Relaxed structures: P63/m Nb3S4(10-10) on Fm-3m Au(110)

3 cells of Nb3S4(10-10) on 8 of Au(110), with [1-21-3] along [1-1-2]; the film is strained by −0.8% and −0.9% in the plane and +0.8% along its normal. The learned potential PET-MAD placed the film on the substrate, for up to three pairs of terminations. DFT then relaxed up to 6 Å on each side of the interface, with the rest of the substrate held and the rest of the film rigid, and the same atoms of each slab alone.

The interface (64 Au, 36 Nb and 48 S atoms), relaxed in r2SCAN+rVV10:
148
Lattice="5.8147 8.2232 0 -5.8147 8.2232 0 0 0 40.32" pbc="T T F"
Au -1.448 2.052 6.557
Au -4.355 6.164 6.557
Au -1.448 6.164 6.557
Au 1.46 6.164 6.557
Au -4.355 10.275 6.557
Au -1.447 10.275 6.557
Au 1.46 10.275 6.557
Au -1.448 14.387 6.557
Au -2.903 4.108 7.815
Au 0.005 4.108 7.815
Au -5.81 8.22 7.815
Au -2.903 8.22 7.815
Au 0.005 8.22 7.815
Au 2.912 8.22 7.815
Au -2.903 12.331 7.815
Au 0.005 12.331 7.815
Au -1.45 2.054 9.399
Au -4.357 6.166 9.399
Au -1.45 6.166 9.399
Au 1.458 6.166 9.399
Au -4.357 10.278 9.399
Au -1.45 10.278 9.399
Au 1.458 10.278 9.399
Au -1.45 14.389 9.399
Au 0.002 0.001 10.814
Au -2.906 4.112 10.814
Au 0.001 4.112 10.814
Au 2.909 4.112 10.814
Au -2.906 8.224 10.814
Au 0.002 8.224 10.814
Au 2.909 8.224 10.814
Au 0.001 12.336 10.814
Au -1.495 6.148 12.237
Au 1.458 6.174 12.247
Au -1.454 10.315 12.231
Au 1.444 10.283 12.24
Au 4.345 10.286 12.219
Au 1.419 2.079 12.281
Au -4.354 6.175 12.297
Au -1.43 14.371 12.266
Au 2.928 8.148 13.649
Au -2.97 8.286 13.628
Au -0.012 4.186 13.652
Au 2.927 4.172 13.73
Au -0.059 8.146 13.679
Au 0.037 12.419 13.723
Au 0.005 16.377 13.697
Au 2.832 12.347 13.764
Au 4.348 10.284 14.988
Au -1.659 6.235 15.093
Au 1.335 10.104 15.052
Au -1.442 10.377 15.074
Au 1.432 2.224 15.241
Au 1.533 6.096 15.221
Au -1.266 14.375 15.373
Au -0.344 4.244 16.401
Au -4.16 6.012 16.386
Au -2.746 8.432 16.367
Au -0.065 0.206 16.51
Au 2.936 8.278 16.486
Au 0.121 8.02 16.583
Au 0.046 12.12 16.605
Au -2.812 12.381 16.657
Au 2.754 11.323 16.978
Nb -0.349 2.364 18.395
Nb -2.26 5.281 18.392
Nb -4.285 7.811 18.574
S 1.672 3.747 18.758
S -0.301 6.678 18.795
S -2.291 9.267 18.834
S -2.132 3.241 19.812
S -4.1 5.835 19.907
S 5.511 8.647 19.906
Nb -0.119 4.634 20.194
Nb -2.118 7.323 20.315
Nb -4.095 10.064 20.265
S 1.607 5.859 21.744
S -2.288 11.331 21.749
S -0.345 8.6 21.759
S 0.249 2.87 22.118
S -1.653 5.577 22.132
S -3.631 8.326 22.152
S 3.057 8.956 22.257
S 1.125 11.678 22.263
S -0.798 14.432 22.259
Nb 5.456 8.605 22.496
Nb 3.53 11.34 22.49
Nb 1.611 14.055 22.499
Nb 3.12 4.872 23.417
Nb 1.18 7.616 23.42
Nb -0.766 10.359 23.423
Nb 0.299 4.927 23.66
Nb -1.643 7.664 23.671
Nb -3.591 10.419 23.668
Nb 3.747 9.43 24.613
Nb 1.809 12.171 24.613
Nb -0.13 14.912 24.613
S 0.347 0.847 24.833
S -1.591 3.588 24.833
S -3.53 6.329 24.833
S 3.148 6.964 24.957
S 1.21 9.705 24.957
S -0.729 12.446 24.957
S 1.81 3.94 25.328
S -0.129 6.682 25.328
S -2.067 9.423 25.328
Nb 3.568 5.2 26.8
Nb 1.629 7.941 26.8
Nb -0.309 10.682 26.8
S 3.628 9.355 27.247
S 1.69 12.096 27.247
S -0.249 14.837 27.247
S 1.699 5.945 28.221
S -0.239 8.686 28.221
S -2.178 11.427 28.221
Nb 3.698 7.361 28.671
Nb 1.76 10.102 28.671
Nb -0.178 12.843 28.671
S 5.41 8.571 30.233
S 3.472 11.312 30.233
S 1.534 14.053 30.233
S 1.016 3.406 30.524
S -0.922 6.147 30.524
S 2.122 8.302 30.507
S -2.861 8.889 30.524
S 0.184 11.043 30.507
S -1.754 13.784 30.507
Nb 1.521 5.819 30.773
Nb -0.417 8.559 30.773
Nb -2.355 11.301 30.773
Nb -0.843 2.095 31.912
Nb -2.781 4.836 31.912
Nb -4.719 7.577 31.912
Nb 4.062 7.615 32.071
Nb 2.124 10.356 32.071
Nb 0.186 13.097 32.071
Nb 1.655 3.862 32.787
Nb -0.283 6.603 32.787
Nb -2.221 9.344 32.787
S 2.098 6.231 33.204
S 0.16 8.972 33.204
S -1.779 11.713 33.204
S -0.755 4.212 33.448
S -2.693 6.953 33.448
S -4.631 9.694 33.448
S 3.621 9.361 33.707
S 1.683 12.102 33.707
S -0.255 14.843 33.707

The strained slab of P63/m Nb3S4(10-10) alone (36 Nb and 48 S atoms), relaxed in r2SCAN+rVV10:
84
Lattice="5.8147 8.2232 0 -5.8147 8.2232 0 0 0 28.8" pbc="T T F"
Nb -0.221 2.543 6.791
Nb -2.159 5.284 6.791
Nb -4.097 8.025 6.791
S 1.698 3.899 7.008
S -0.24 6.64 7.008
S -2.179 9.382 7.008
S -0.255 0.462 8.073
S -2.193 3.203 8.073
S -4.132 5.945 8.073
Nb -0.151 4.648 8.482
Nb -2.09 7.389 8.482
Nb -4.028 10.13 8.482
S 1.593 5.885 10.015
S -0.345 8.627 10.015
S -2.283 11.368 10.015
S 0.25 2.874 10.398
S -1.688 5.615 10.398
S -3.627 8.356 10.398
S 3.065 8.978 10.511
S 1.126 11.719 10.511
S -0.812 14.46 10.511
Nb 5.465 8.619 10.764
Nb 3.527 11.36 10.764
Nb 1.589 14.102 10.764
Nb 3.111 4.901 11.68
Nb 1.173 7.642 11.68
Nb -0.765 10.383 11.68
Nb 0.289 4.956 11.933
Nb -1.649 7.697 11.933
Nb -3.588 10.438 11.933
Nb 3.743 9.457 12.872
Nb 1.804 12.198 12.872
Nb -0.134 14.939 12.872
S 0.343 0.874 13.093
S -1.596 3.615 13.093
S -3.534 6.356 13.093
S 3.144 6.992 13.216
S 1.205 9.732 13.216
S -0.733 12.474 13.216
S 1.805 3.968 13.587
S -0.133 6.709 13.587
S -2.071 9.45 13.587
Nb 3.563 5.227 15.059
Nb 1.625 7.968 15.059
Nb -0.313 10.709 15.059
S 3.623 9.382 15.507
S 1.685 12.123 15.507
S -0.253 14.864 15.507
S 1.695 5.972 16.48
S -0.244 8.714 16.48
S -2.182 11.455 16.48
Nb 3.694 7.388 16.93
Nb 1.756 10.129 16.93
Nb -0.182 12.87 16.93
S 5.406 8.599 18.492
S 3.468 11.34 18.492
S 1.53 14.081 18.492
S 1.012 3.434 18.784
S -0.927 6.175 18.784
S 2.118 8.329 18.766
S -2.865 8.916 18.784
S 0.18 11.07 18.766
S -1.759 13.811 18.766
Nb 1.517 5.846 19.032
Nb -0.421 8.587 19.032
Nb -2.36 11.328 19.032
Nb -0.847 2.122 20.171
Nb -2.785 4.863 20.171
Nb -4.724 7.604 20.171
Nb 4.058 7.642 20.33
Nb 2.12 10.383 20.33
Nb 0.182 13.124 20.33
Nb 1.651 3.889 21.046
Nb -0.287 6.63 21.046
Nb -2.226 9.371 21.046
S 2.094 6.258 21.463
S 0.155 8.999 21.463
S -1.783 11.74 21.463
S -0.759 4.239 21.707
S -2.698 6.981 21.707
S -4.636 9.722 21.707
S 3.617 9.389 21.966
S 1.679 12.13 21.966
S -0.259 14.871 21.966

The interface (64 Au, 36 Nb and 48 S atoms), relaxed in r2SCAN+rVV10:
148
Lattice="5.8147 8.2232 0 -5.8147 8.2232 0 0 0 40.32" pbc="T T F"
Au -1.448 2.052 6.551
Au -4.355 6.164 6.551
Au -1.448 6.164 6.551
Au 1.46 6.164 6.551
Au -4.355 10.275 6.551
Au -1.447 10.275 6.551
Au 1.46 10.275 6.551
Au -1.448 14.387 6.551
Au -2.903 4.108 7.81
Au 0.005 4.108 7.81
Au -5.81 8.22 7.81
Au -2.903 8.22 7.81
Au 0.005 8.22 7.81
Au 2.912 8.22 7.81
Au -2.903 12.331 7.81
Au 0.005 12.331 7.81
Au -1.45 2.054 9.394
Au -4.357 6.166 9.394
Au -1.45 6.166 9.394
Au 1.458 6.166 9.394
Au -4.357 10.278 9.394
Au -1.45 10.278 9.394
Au 1.458 10.278 9.394
Au -1.45 14.389 9.394
Au 0.002 0.001 10.808
Au -2.906 4.112 10.808
Au 0.001 4.112 10.808
Au 2.909 4.112 10.808
Au -2.906 8.224 10.808
Au 0.002 8.224 10.808
Au 2.909 8.224 10.808
Au 0.001 12.336 10.808
Au -1.444 2.06 12.232
Au -4.351 6.167 12.224
Au -1.436 6.188 12.247
Au 1.45 6.163 12.247
Au 4.366 6.173 12.226
Au -4.354 10.288 12.238
Au -1.453 10.26 12.243
Au 1.466 10.277 12.234
Au -2.856 4.115 13.644
Au 0.012 0.025 13.652
Au 0.012 4.11 13.707
Au 2.901 4.105 13.653
Au -2.902 8.225 13.701
Au 0.019 8.227 13.691
Au 2.923 8.232 13.677
Au 0.005 12.308 13.655
Au -4.325 6.149 15.092
Au 4.343 6.148 15.094
Au -1.415 2.039 15.209
Au -1.401 6.209 15.218
Au 1.468 6.215 15.202
Au -4.353 10.247 15.221
Au -1.459 10.266 15.172
Au 1.473 10.269 15.152
Au -5.723 8.117 16.433
Au -0.083 12.341 16.438
Au 2.893 12.347 16.38
Au 0.029 4.129 16.521
Au 2.839 4.111 16.495
Au 3 8.202 16.532
Au -2.809 8.251 16.564
Au 0.088 8.256 16.573
S 4.012 9.738 18.628
S 0.173 15.286 18.632
S 2.157 12.52 18.657
S 2.633 6.743 18.824
S 0.683 9.443 18.838
S -1.199 12.216 18.817
S -0.308 4.638 19.004
S -2.25 7.373 19.006
S -4.189 10.137 19.073
Nb 2.092 4.296 19.347
Nb 0.153 7.023 19.379
Nb -1.781 9.77 19.372
Nb -4.141 6.047 20.24
Nb -0.29 0.566 20.27
Nb -2.197 3.272 20.276
Nb 2.64 8.801 20.434
Nb 0.747 11.515 20.406
Nb -1.23 14.294 20.386
Nb 0.35 5.085 21.442
Nb -1.615 7.847 21.436
Nb -3.519 10.592 21.436
S 2.768 4.756 21.673
S 0.798 7.481 21.694
S -1.112 10.232 21.684
S -0.257 2.618 21.785
S -2.198 5.359 21.772
S -4.139 8.098 21.773
S 4.17 7.806 22.093
S 2.241 10.554 22.104
S 0.305 13.3 22.054
Nb 0.116 0.826 23.606
Nb -1.822 3.567 23.606
Nb -3.76 6.308 23.606
S 0.176 4.981 24.054
S -1.762 7.722 24.054
S -3.7 10.463 24.054
S 4.062 9.795 25.027
S 2.124 12.536 25.027
S 0.185 15.277 25.027
Nb 0.246 2.987 25.477
Nb -1.692 5.728 25.477
Nb -3.63 8.469 25.477
S 2.01 4.245 26.946
S 0.072 6.987 26.946
S -1.866 9.728 26.946
S 0.67 1.225 27.316
S -1.268 3.966 27.316
S -3.206 6.707 27.316
S 3.471 7.341 27.441
S 1.533 10.082 27.441
S -0.405 12.824 27.441
Nb 3.947 9.723 27.661
Nb 2.009 12.464 27.661
Nb 0.071 15.205 27.661
Nb 1.589 6.001 28.604
Nb -0.349 8.742 28.604
Nb -2.287 11.483 28.604
Nb 0.718 3.323 28.85
Nb -1.22 6.064 28.85
Nb -3.158 8.805 28.85
Nb 4.174 7.828 29.776
Nb 2.236 10.569 29.776
Nb 0.298 13.31 29.776
S -1.169 1.995 29.996
S -3.107 4.736 29.996
S -5.045 7.477 29.996
S 3.57 5.348 30.131
S 1.632 8.089 30.131
S -0.306 10.83 30.131
S 0.293 5.08 30.519
S -1.646 7.821 30.519
S -3.584 10.562 30.519
Nb 2.06 6.331 31.999
Nb 0.122 9.072 31.999
Nb -1.817 11.813 31.999
S 4.098 7.774 32.398
S 2.16 10.515 32.398
S 0.222 13.256 32.398
S 2.158 4.347 33.485
S 0.219 7.088 33.485
S -1.719 9.829 33.485
Nb 2.127 8.438 33.698
Nb 0.189 11.179 33.698
Nb -1.749 13.92 33.698

The strained slab of P63/m Nb3S4(10-10) alone (36 Nb and 48 S atoms), relaxed in r2SCAN+rVV10:
84
Lattice="5.8147 8.2232 0 -5.8147 8.2232 0 0 0 28.8" pbc="T T F"
S 4.095 9.781 6.846
S 2.157 12.522 6.846
S 0.219 15.264 6.846
S 2.687 6.733 7.089
S 0.749 9.474 7.089
S -1.19 12.215 7.089
S -0.177 4.701 7.306
S -2.115 7.442 7.306
S -4.053 10.183 7.306
Nb 2.209 4.336 7.725
Nb 0.271 7.077 7.725
Nb -1.667 9.818 7.725
Nb -0.182 0.594 8.48
Nb -2.12 3.335 8.48
Nb -4.058 6.076 8.48
Nb 2.722 8.817 8.637
Nb 0.784 11.558 8.637
Nb -1.154 14.299 8.637
Nb 0.405 5.122 9.736
Nb -1.534 7.863 9.736
Nb -3.472 10.604 9.736
S -0.197 2.638 10.027
S 2.826 4.778 10.038
S -2.135 5.379 10.027
S 0.888 7.519 10.038
S -4.074 8.12 10.027
S -1.05 10.26 10.038
S 4.269 7.855 10.305
S 2.33 10.596 10.305
S 0.392 13.337 10.305
Nb 0.161 0.835 11.873
Nb -1.777 3.576 11.873
Nb -3.715 6.317 11.873
S 0.222 4.99 12.321
S -1.717 7.731 12.321
S -3.655 10.472 12.321
S 4.107 9.803 13.294
S 2.169 12.545 13.294
S 0.231 15.286 13.294
Nb 0.292 2.996 13.744
Nb -1.646 5.737 13.744
Nb -3.584 8.478 13.744
S 2.056 4.254 15.213
S 0.118 6.995 15.213
S -1.82 9.736 15.213
S 0.716 1.234 15.583
S -1.222 3.975 15.583
S -3.16 6.716 15.583
S 3.517 7.35 15.708
S 1.578 10.091 15.708
S -0.36 12.832 15.708
Nb 3.993 9.732 15.927
Nb 2.055 12.473 15.927
Nb 0.116 15.214 15.927
Nb 1.634 6.01 16.871
Nb -0.304 8.751 16.871
Nb -2.242 11.492 16.871
Nb 0.764 3.332 17.117
Nb -1.174 6.073 17.117
Nb -3.113 8.814 17.117
Nb 4.22 7.837 18.043
Nb 2.281 10.578 18.043
Nb 0.343 13.319 18.043
S -1.123 2.004 18.263
S -3.061 4.745 18.263
S -5 7.486 18.263
S 3.615 5.357 18.398
S 1.677 8.098 18.398
S -0.261 10.839 18.398
S 0.338 5.089 18.786
S -1.6 7.83 18.786
S -3.538 10.571 18.786
Nb 2.105 6.34 20.266
Nb 0.167 9.081 20.266
Nb -1.771 11.822 20.266
S 4.144 7.782 20.665
S 2.206 10.524 20.665
S 0.267 13.265 20.665
S 2.203 4.356 21.752
S 0.265 7.097 21.752
S -1.673 9.838 21.752
Nb 2.173 8.447 21.965
Nb 0.234 11.188 21.965
Nb -1.704 13.929 21.965
